Relaxed point defects in Mn2FeGe3 (Cmmm)

Each is one defect in a periodic cell, named by the atoms that it adds and removes. Nearby atoms may have rearranged, and its site needn't be the most stable one. Unless it was free, the lattice is the bulk crystal's, which may come from another functional.

One interstitial Cl atom (ClFe12Ge36Mn24, net moment 76.3 μB), relaxed in r2SCAN with the lattice free:
73
Lattice="-5.0886 -8.6557 0.0273 -5.0887 8.6557 0.0273 0.0618 0 -12.3039" pbc="T T T"
Mn -3.787 -6.506 -12.265
Fe -2.514 -4.345 -12.253
Fe -5.087 -0.012 -12.256
Fe -2.514 4.32 -12.253
Mn -3.787 6.482 -12.265
Ge -5.057 -4.344 -12.244
Mn -6.341 -2.181 -12.186
Ge -7.605 -0.012 -12.216
Mn -6.341 2.157 -12.186
Ge -5.057 4.319 -12.244
Ge -5.093 -7.261 -10.217
Ge -7.617 -2.93 -10.201
Ge -2.512 -2.874 -10.225
Ge -5.004 -1.415 -10.2
Ge -5.004 1.391 -10.2
Ge -2.512 2.849 -10.225
Ge -7.617 2.906 -10.201
Ge -5.093 7.237 -10.217
Ge -5.051 -4.336 -8.196
Mn -6.329 -2.181 -8.192
Ge -7.592 -0.012 -8.196
Mn -8.858 2.157 -8.19
Mn -6.329 2.157 -8.192
Fe -7.595 4.313 -8.175
Ge -5.051 4.312 -8.196
Fe -2.506 4.318 -8.202
Mn -3.769 6.474 -8.217
Mn -6.311 -6.494 -8.143
Mn -3.788 -2.186 -8.15
Fe -10.105 -0.012 -8.146
Fe -5.076 -0.012 -8.147
Mn -3.788 2.161 -8.15
Mn -6.311 6.47 -8.143
Ge -2.502 -0.012 -7.791
Ge -4.945 -7.197 -6.153
Ge -4.945 7.173 -6.153
Ge -2.515 -2.993 -6.148
Ge -7.593 -2.903 -6.123
Ge -5.103 -1.452 -6.124
Ge -5.103 1.427 -6.124
Ge -7.593 2.878 -6.123
Ge -2.515 2.968 -6.148
Ge -2.327 -0.012 -5.205
Mn -6.306 -6.509 -4.118
Ge -5.062 -4.337 -4.07
Mn -6.348 -2.185 -4.073
Mn -3.788 -2.165 -4.086
Fe -10.073 -0.012 -4.132
Ge -7.623 -0.012 -4.056
Mn -3.788 2.141 -4.086
Mn -6.348 2.161 -4.073
Fe -7.603 4.323 -4.053
Ge -5.062 4.313 -4.07
Fe -2.514 4.309 -4.08
Mn -6.306 6.485 -4.118
Mn -8.861 -2.195 -4.047
Fe -5.103 -0.012 -4.04
Mn -8.861 2.17 -4.047
Cl -2.855 -0.012 -2.649
Ge -5.077 -7.261 -2.039
Ge -2.53 -2.995 -2.009
Ge -7.64 -2.901 -1.979
Ge -5.242 -1.527 -1.96
Ge -5.242 1.502 -1.959
Ge -7.64 2.876 -1.979
Ge -2.53 2.971 -2.009
Ge -5.077 7.236 -2.039
Mn -3.857 -2.194 0.014
Mn -1.296 -2.182 -0.002
Ge -2.589 -0.012 -0.039
Fe -0.026 -0.012 -0.008
Mn -3.857 2.17 0.014
Mn -1.296 2.158 -0.002
